Relaxed structures: amorphous Ge7S50Te43

A learned potential made each cell by melting and quenching, and DFT then relaxed it at 0 K.

A cell of the glass, with its volume free (Ge7S50Te43), relaxed in r2SCAN+rVV10:
100
Lattice="14.4654 0 0 0 14.4654 0 0 0 14.4654" pbc="T T T"
Te 6.92 8.323 0.034
S 9.945 3.303 0.082
Te 8.007 13.073 0.22
Te 2.515 8.809 0.341
Te 10.459 7.067 0.393
S 9.159 9.078 0.91
S 7.261 4.782 1.08
S 3.933 10.601 1.096
Te 12.965 13.21 1.072
S 0.508 11.775 1.274
S 1.1 5.423 1.448
S 0.886 1.752 1.631
Te 8.139 2.235 1.556
S 5.301 4.774 1.647
S 14.278 10.024 2.023
S 9.071 14.304 1.971
S 12.05 7.47 2.141
Te 4.105 13.725 2.106
Ge 0.37 3.71 2.638
Te 5.309 9.073 2.583
S 12.609 3.756 2.866
Te 7.064 11.156 3.071
Te 10.947 11.444 3.372
S 4.101 1.139 3.625
Ge 1.88 1.337 3.619
S 9.204 2.63 3.629
Te 8.933 5.145 3.584
Ge 12.256 5.82 3.688
Ge 5.359 5.685 3.762
S 3.307 6.487 3.768
S 6.898 7.287 3.889
S 0.897 13.856 4.168
Te 13.859 10.622 4.361
S 1.39 3.281 4.611
S 14.077 6.756 4.665
S 11.283 13.468 4.66
S 1.803 9.923 4.932
S 5.702 3.956 5.125
Te 9.047 10.407 5.12
S 10.652 5.607 5.221
S 4.727 11.501 5.541
Te 2.371 6.563 6.117
Te 12.876 8.318 6.132
S 13.238 1.347 6.164
Ge 0.396 14.289 6.303
Te 2.587 11.304 6.694
Ge 11.718 12.658 6.713
Te 7.149 4.918 6.884
S 10.973 10.601 7.008
S 7.81 2.507 7.136
Te 13.362 4.357 7.131
S 13.922 12.421 7.19
S 4.349 7.078 7.266
Te 6.421 12.115 7.276
S 2.215 0.357 7.358
S 3.652 3.401 7.694
S 5.558 14.297 7.828
Te 7.317 8.495 7.902
S 12.882 6.474 8.133
Ge 12.412 1.203 8.244
S 10.815 14.078 8.201
S 11.561 3.251 8.418
S 9.561 7.746 8.406
Te 0.802 7.728 8.673
Te 4.762 5.015 8.837
S 8.413 2.225 9.023
Te 1.3 2.173 9.074
Te 3.114 9.601 9.153
Te 9.281 5.538 9.304
Te 4.153 13.607 9.716
S 13.886 0.747 9.835
Te 8.094 12.966 9.827
Te 12.303 10.661 10.06
Te 6.322 2.518 10.543
Te 2.043 5.881 10.528
Te 6.82 9.345 10.582
S 8.806 10.787 10.622
S 0.356 4.173 10.658
Te 1.093 10.861 10.907
S 4.298 7.876 11.146
S 6.133 13.185 11.18
Te 7.748 5.998 11.646
Te 11.287 8.845 11.927
S 7.892 3.589 12.025
S 4.301 3.669 12.098
Te 13.194 12.369 12.131
Te 3.164 12.11 12.431
S 10.472 0.411 12.473
S 1.714 1.052 12.509
Te 13.765 7.746 12.553
S 8.549 0.415 12.989
S 12.788 5.634 13.307
Te 4.113 7.052 13.417
S 6.398 10.25 13.377
S 1.664 13.755 13.463
Te 0.476 4.566 13.67
Te 3.259 2.525 13.841
Te 11.575 11.205 14.058
Te 11.653 1.755 14.252
Te 5.311 0.327 14.352

A cell of the glass, with its volume free (Ge7S50Te43), relaxed in r2SCAN+rVV10:
100
Lattice="14.4135 0 0 0 14.4135 0 0 0 14.4135" pbc="T T T"
S 12.094 2.951 0.173
S 4.16 4.855 0.235
S 7.378 6.01 0.235
S 12.06 11.13 0.178
S 0.577 5.945 0.615
Ge 13.77 9.751 0.68
Ge 2.754 6.42 0.916
Ge 10.868 9.227 0.855
Ge 1.821 12.348 0.915
S 7.378 7.885 1.014
Te 2.9 2.984 1.218
Te 9.275 4.938 1.374
Te 13.35 14.12 1.576
S 6.019 0.519 1.862
Te 7.749 2.279 1.943
S 11.059 2.747 1.873
S 0.995 10.529 1.973
S 7.128 13.171 2.047
S 12.638 8.415 2.062
S 9.336 10.001 2.276
S 4.928 7.722 2.622
S 2.64 13.497 2.659
Te 1.016 0.92 2.909
S 5.541 3.7 3.088
S 2.926 7.188 3.064
Te 5.536 11.683 3.163
S 13.074 4.769 3.26
Te 11.068 10.791 3.89
Te 9.965 0.077 4.017
S 14.289 6.174 4.061
S 10.293 6.88 4.128
Te 6.471 6.738 4.256
Te 14.146 11.921 4.729
S 3.766 1.523 4.839
Te 11.114 4.708 4.809
S 5.14 2.97 4.885
Te 1.863 4.998 4.93
S 3.652 9.898 4.949
S 8.372 1.355 5.047
S 5.339 13.21 5.024
S 7.423 8.791 5.144
S 9.72 12.268 5.183
Te 12.215 1.242 5.332
S 0.64 3.306 6.23
S 0.528 8.519 6.19
Te 1.793 10.584 6.18
Te 9.334 7.641 6.35
Te 5.015 11.729 6.911
Ge 2.266 7.131 6.986
S 13.52 12.539 6.995
Te 5.167 6.117 7.09
Te 7.709 4.854 7.252
Te 10.469 2.034 7.424
Te 2.521 2.398 7.441
Te 11.871 5.953 7.353
S 8.231 13.797 7.942
S 6.758 2.693 8.065
Te 12.018 10.938 8.059
Te 5.841 13.909 8.445
S 0.923 6.135 8.543
S 8.651 11.874 8.486
S 3.376 9.278 8.742
Te 12.658 3.028 8.785
Te 6.004 8.975 8.919
S 8.476 8.137 9.095
Te 13.971 9.355 9.394
S 4.561 5.605 9.541
S 3.082 13.915 9.724
S 1.861 2.952 9.791
Ge 2.419 5.116 9.832
Te 13.658 0.634 10.135
Te 12.052 7.117 10.139
Te 1.289 12.37 10.283
Te 10.199 9.232 10.435
Te 6.893 2.752 10.456
Te 9.688 2.84 10.529
S 8.402 11.768 10.509
Te 11.5 13.491 10.648
Te 5.939 11.104 10.872
Te 2.882 10.116 10.953
Te 9.694 5.486 11.34
Te 3.41 0.686 11.814
Te 13.069 10.59 11.814
S 2.126 6.002 11.875
S 13.309 4.427 12.021
Te 4.841 7.674 12.617
S 11.32 0.047 12.944
Ge 0.758 4.738 13.14
S 14.336 8.891 13.111
S 7.749 0.444 13.186
Te 6.904 9.317 13.405
Te 4.859 13.377 13.374
S 10.329 8.013 13.613
S 1.419 2.678 13.718
Te 11.499 5.216 13.816
S 8.114 2.308 13.868
S 3.345 11.543 13.914
Te 9.529 13.388 14.051
S 0.335 13.492 14.128
S 3.233 8.344 14.289

A cell of the glass, with its volume free (Ge7S50Te43), relaxed in r2SCAN+rVV10:
100
Lattice="14.4592 0 0 0 14.4592 0 0 0 14.4592" pbc="T T T"
S 13.34 11.203 0.066
S 4.608 1.563 0.216
Te 2.228 1.239 0.652
Te 1.736 5.326 0.699
S 9.137 14.448 0.661
S 5.52 14.296 0.901
Te 2.632 9.134 0.969
Te 8.901 10.931 1.001
Te 12.961 0.625 1.076
S 6.571 7.395 1.626
Ge 4.931 5.892 1.809
S 9.635 5.442 1.939
Te 0.358 11.71 1.981
Te 7.406 0.466 2.335
S 13.486 5.459 2.287
Te 10.096 3.062 2.659
S 6.14 4.215 2.663
Te 11.332 8.377 2.749
Ge 7.656 5.845 2.831
S 13.297 3.586 2.873
Te 12.713 13.198 3.033
S 3.365 6.509 3.349
S 0.128 8.362 3.262
Te 3.685 13.311 3.274
Te 8.929 9.562 3.405
Te 1.526 2.527 3.51
S 10.194 0.424 3.614
S 14.437 6.488 3.931
Te 3.981 1.313 4.363
S 8.695 3.196 4.628
S 4.571 7.584 4.601
S 1.958 12.255 4.618
Te 12.679 9.676 4.735
Te 3.295 9.79 4.748
S 7.79 6.624 4.954
S 11.341 5.672 5.23
Te 6.025 11.248 5.294
S 10.362 0.495 5.653
Ge 9.211 5.099 5.701
Te 13.209 1.543 5.766
S 0.805 2.843 5.868
Te 10.336 12.489 6.26
Te 10.175 9.379 6.523
S 13.868 8.507 6.61
Te 6.95 0.831 6.706
S 7.965 12.489 6.732
S 5.854 3.077 6.821
S 12.423 4.981 6.859
Te 6.149 9.154 7.189
S 11.971 3.095 7.311
Te 1.793 13.713 7.267
Te 4.944 13.492 7.674
S 13.891 10.133 7.788
S 9.103 4.782 7.887
Te 3.553 9.715 7.944
Te 13.504 13.995 7.868
Te 2.403 4.047 8.323
Ge 6.962 4.253 8.349
Te 1.325 6.522 8.282
S 10.952 8.12 8.422
S 5.766 6.123 8.675
S 1.933 0.735 9.255
Te 10.473 11.96 9.746
Te 13.543 6.146 9.9
Te 12.237 9.673 9.864
Te 4.232 0.499 9.954
S 7.081 2.998 10.208
Te 7.239 7.464 10.17
S 13.775 12.27 10.238
Te 7.712 13.666 10.192
S 3.561 4.487 10.437
S 6.626 11.559 10.529
Te 3.906 8.912 10.728
S 1.268 12.051 10.726
S 13.319 2.652 10.965
S 10.285 4.595 10.964
Te 1.395 9.638 11.417
S 10.728 8.039 11.523
Ge 8.199 4.255 11.695
S 10.473 1.018 11.903
Te 2.853 2.789 11.92
S 0.171 5.935 11.981
Ge 11.406 3.058 12.148
S 7.092 6.143 12.199
Te 7.794 10.124 12.179
S 6.96 0.201 12.274
Te 4.19 12.711 12.362
Te 10.194 11.715 12.5
Te 0.176 3.541 12.797
Te 1.675 13.576 13.043
Ge 8.713 1.169 13.254
Te 12.861 13.264 13.33
S 11.062 8.187 13.498
S 8.103 3.269 13.715
S 4.607 9.287 13.948
S 11.961 3.655 14.133
S 3.996 5.364 14.306
S 1.196 7.598 14.341
S 4.958 11.25 14.292
S 9.286 8.601 14.426

A cell of the glass, with its volume free (Ge7S50Te43), relaxed in r2SCAN+rVV10:
100
Lattice="14.5202 0 0 0 14.5202 0 0 0 14.5202" pbc="T T T"
Te 13.594 14.06 0.173
S 8.352 5.808 0.307
S 5.915 8.767 0.309
S 3.122 6.264 0.486
S 13.235 2.751 0.738
S 2.547 10.305 0.794
Te 8.107 12.796 0.9
Te 10.206 8.938 1.017
Te 4.473 1.542 1.091
S 11.397 5.752 1.321
Te 8.877 3.557 1.812
Te 14.057 7.932 1.947
Ge 13.085 4.487 2.07
S 0.46 5.674 2.056
Te 12.07 10.646 2.247
S 3.22 14.024 2.253
S 6.021 6.136 2.365
Te 6.764 0.027 2.716
Te 11.066 0.174 2.826
Ge 3.343 10.105 2.885
S 5.21 11.392 3.048
Te 13.609 13.555 3.014
Te 6.467 3.97 3.122
Te 6.959 9.772 3.398
S 8.485 1.495 3.497
S 1.52 11.178 3.702
S 0.971 1.938 3.841
S 3.713 8.144 3.774
S 12.321 3.805 4.04
S 3.581 14.467 4.203
S 8.943 6.724 4.303
S 1.508 3.784 4.614
S 1.723 0.489 5.033
Te 11.193 7.331 4.998
Te 1.449 7.416 5.026
Te 11.346 10.074 4.961
Ge 13.993 4.279 5.447
Te 10.937 0.257 5.687
S 7.453 10.245 5.723
S 7.692 6.704 5.93
Te 2.244 11.778 5.933
S 9.095 12.925 5.939
Te 13.211 13.364 6.081
S 13.978 6.314 6.274
S 6.151 14.365 6.44
Te 5.231 9.668 6.583
S 9.938 3.623 6.81
S 13.352 2.706 6.958
Te 3.312 6.596 7.006
Te 0.204 10.212 7.033
Ge 8.449 5.194 7.42
S 7.897 13.547 7.395
S 6.471 4.298 8.073
S 2.078 5.029 8.263
Te 10.629 10.504 8.326
Te 4.842 0.221 8.368
S 13.147 3.895 8.615
S 3.623 12.656 8.704
Ge 10.904 4.202 8.777
S 9.703 6.118 9.034
S 1.513 9.966 9.039
Te 5.179 10.775 9.069
Te 12.233 8.494 9.32
Te 1.107 0.629 9.394
Te 10.67 14.447 9.425
S 6.897 8.209 9.546
Te 0.901 6.659 9.825
Te 12.728 12.553 9.809
S 5.369 7.024 10.221
Te 6.221 4.762 10.4
Te 8.802 11.33 10.414
S 1.198 2.695 10.618
S 10.141 3.253 10.68
Te 14.241 9.792 10.738
S 13.465 5.732 10.843
S 14.455 13.824 11.064
Te 11.786 1.666 11.382
S 6.623 1.188 11.612
Te 7.954 9.068 11.666
S 2.866 2.724 11.835
S 6.363 13.762 11.869
S 2.947 8.658 12.209
Te 11.33 11.422 12.386
S 4.609 11.263 12.48
S 10.579 6.789 12.571
Te 2.489 6.282 12.66
Te 13.618 4.064 13.037
S 9.238 5.31 13.033
S 2.652 13.799 12.996
Te 7.868 2.053 13.714
Te 1.997 1.45 13.771
Te 9.747 0.052 13.866
Ge 12.337 6.194 13.869
Ge 4.117 9.553 13.921
Te 4.912 13.231 13.882
S 5.311 3.572 13.992
S 9.386 10.535 13.951
Te 13.701 11.429 13.96
S 13.812 7.918 14.065
Te 5.466 5.964 14.428

A cell of the glass, with its volume free (Ge7S50Te43), relaxed in r2SCAN+rVV10:
100
Lattice="14.3905 0 0 0 14.3905 0 0 0 14.3905" pbc="T T T"
S 0.974 7.938 0.013
S 11.152 7.264 0.198
Te 7.581 2.988 0.251
Te 5.039 11.7 0.385
Te 1.414 13.411 0.379
S 1.39 9.785 0.793
S 1.061 3.952 1.289
Te 9.14 7.772 1.491
Te 3.747 9.612 1.594
S 12.707 1.451 1.718
Te 9.941 10.99 1.665
Te 5.31 2.366 1.839
S 12.116 9.916 1.923
S 7.945 13.749 1.936
Te 11.208 3.179 2.118
Te 5.45 6.102 2.093
S 2.168 0.393 2.173
S 8.881 5.382 2.262
S 6.413 8.251 2.699
S 2.19 4.072 2.941
S 12.619 6.259 2.944
Te 4.304 13.723 3.156
Te 9.928 14.144 3.316
S 13.703 12.917 3.361
S 12.834 4.351 3.592
Ge 12.986 10.864 3.744
S 9.586 2.055 3.75
Te 2.453 6.354 3.801
S 6.22 2.802 4.125
S 0.335 9.533 4.167
S 8.815 5.388 4.273
S 2.573 12.23 4.275
S 11.764 7.285 4.506
Te 6.413 5.119 4.89
Te 6.347 12.136 4.891
S 3.637 9.249 5.184
Te 8.967 9.139 5.285
S 0.793 0.975 5.424
Ge 13.74 7.946 5.376
Te 6.267 8.389 5.408
S 11.458 11.012 5.385
S 0.663 6.164 5.502
Ge 13.672 13.727 5.496
S 11.779 0.445 5.724
S 3.42 11.132 5.749
Te 4.506 1.57 6.349
Te 6.925 14.352 6.313
S 0.035 12.253 7.015
S 8.534 10.656 7.14
Ge 12.761 10.77 7.213
S 11.795 3.522 7.329
S 1.566 3.581 7.341
S 13.371 8.642 7.458
Te 10.061 14.039 7.501
Ge 1.297 1.381 7.584
Te 9.502 2.74 7.659
Te 3.915 6.302 7.781
S 2.144 7.968 7.846
S 3.239 0.287 7.987
Te 8.515 5.527 7.959
Te 5.955 3.237 8.178
Te 6.4 8.113 8.537
S 10.538 6.597 8.727
S 8.492 9.534 8.83
S 4.967 10.041 9.078
S 11.627 10.872 9.088
S 0.031 0.819 9.276
Te 12.067 4.79 9.345
Te 2.143 4.446 9.536
Ge 2.979 9.131 9.532
Te 11.799 13.192 9.922
Te 5.729 13.696 9.879
S 1.651 10.859 10.138
Te 8.483 13.245 10.148
S 11.315 1.516 10.948
Te 5.401 1.84 10.872
S 13.852 7.988 10.91
Te 0.281 2.791 10.956
Te 8.922 1.675 11.162
S 6.911 5.426 11.242
S 2.985 7.597 11.173
S 13.553 12.886 11.699
S 12.382 9.119 11.807
Te 10.605 7.5 12.224
Ge 1.203 8.474 12.233
S 1.691 10.67 12.202
Te 9.356 4.443 12.425
Te 2.353 0.333 12.516
S 5.465 5.007 12.526
S 5.404 10.657 12.517
S 1.109 4.892 12.632
Te 6.779 8.792 12.99
Te 12.072 4.17 13.37
Te 10.013 11.701 13.354
Te 4.924 0.545 13.489
Te 12.195 1.405 13.457
Te 4.669 7.147 13.855
Te 12.652 12.606 13.916
S 2.386 4.177 14.021
Te 8.404 0.317 14.058

A cell of the glass, with its volume free (Ge7S50Te43), relaxed in r2SCAN+rVV10:
100
Lattice="14.5273 0 0 0 14.5273 0 0 0 14.5273" pbc="T T T"
S 5.92 4.889 0.188
Te 12.719 10.451 0.411
S 2.8 3.054 0.478
S 13.718 7.918 0.66
Te 3.169 12.202 0.688
S 11.37 12.542 0.819
S 8.503 10.088 1.053
Te 10.101 6.231 1.152
Ge 4.717 3.327 1.441
S 6.097 1.578 1.533
Te 4.285 8.337 1.511
Ge 9.554 11.881 1.915
S 8.349 13.793 1.909
S 1.559 13.478 2.106
Te 6.544 7.042 2.341
S 13.848 1.989 2.484
Te 11.373 3.265 2.473
Te 8.623 4.318 2.514
S 4.653 11.903 2.732
S 2.716 0.442 2.88
S 0.854 4.873 2.872
S 10.807 7.787 2.865
S 13.212 11.015 2.893
Ge 9.074 9.211 3.052
S 1.654 9.824 3.386
S 14.093 6.348 3.478
Te 11.286 0.674 3.603
S 4.109 3.709 3.586
S 8.928 0.129 3.671
S 0.329 3.132 3.821
S 14.138 9.6 3.896
S 9.844 11.09 3.984
Ge 4.072 13.581 4.008
S 7.384 8.362 4.214
S 5.864 0.291 4.595
Te 3.065 6.654 4.652
Te 5.972 3.867 5.123
Te 2.925 9.356 5.377
Te 9.963 3.259 5.672
S 3.076 12.767 5.852
Te 14.395 6.451 5.952
S 2.835 1.905 6.151
Te 5.319 6.378 6.212
S 13.891 0.652 6.272
S 11.985 6.359 6.348
S 11.205 8.234 6.35
S 6.679 11.603 6.318
S 9.756 13.064 6.444
Ge 6.585 13.843 6.457
S 8.594 0.12 7.053
Ge 3.379 14.519 7.195
Ge 1.029 1.623 7.422
Te 8.464 4.91 7.426
Te 12.901 11.563 7.544
S 12.419 0.702 7.734
S 0.752 11.108 7.71
Te 11.648 2.987 7.86
S 9.928 11.779 7.995
S 5.365 0.054 8.175
S 0.236 3.518 8.257
Te 8.022 8.495 8.496
Te 12.258 9.075 8.512
Te 4.09 8.737 8.717
Te 7.281 11.297 8.657
S 1.921 0.146 8.867
Te 2.2 4.842 9.011
S 0.82 6.746 8.956
Te 7.487 3.058 9.198
S 4.884 10.855 9.447
Te 1.31 11.416 10.049
Te 9.936 0.251 10.126
S 11.457 5.951 10.052
Te 6.162 7.374 10.129
S 9.985 7.01 10.805
Te 14.039 0.671 11.132
Te 13.698 10.148 11.134
Te 6.497 14.156 11.207
Te 9.332 2.98 11.301
Te 13.865 3.584 11.41
Te 14.05 6.892 11.378
S 3.365 2.636 11.627
S 4.891 3.975 11.737
Te 11.462 13.379 11.901
S 4.26 13.558 11.884
Te 9.414 11.397 12.128
Te 8.417 5.774 12.24
S 3.556 9.724 12.424
S 1.544 6.855 12.733
Te 10.928 9.217 12.838
S 4.606 5.402 13.214
S 1.113 12.49 13.245
S 7.637 14.232 13.342
Te 3.759 0.965 13.457
Te 0.665 0.213 13.648
S 12.673 6.941 13.793
Te 1.648 9.03 13.783
Te 7.478 2.024 14.002
Te 5.376 9.988 14.027
Te 13.987 3.473 14.128
Te 11.34 2.581 14.257
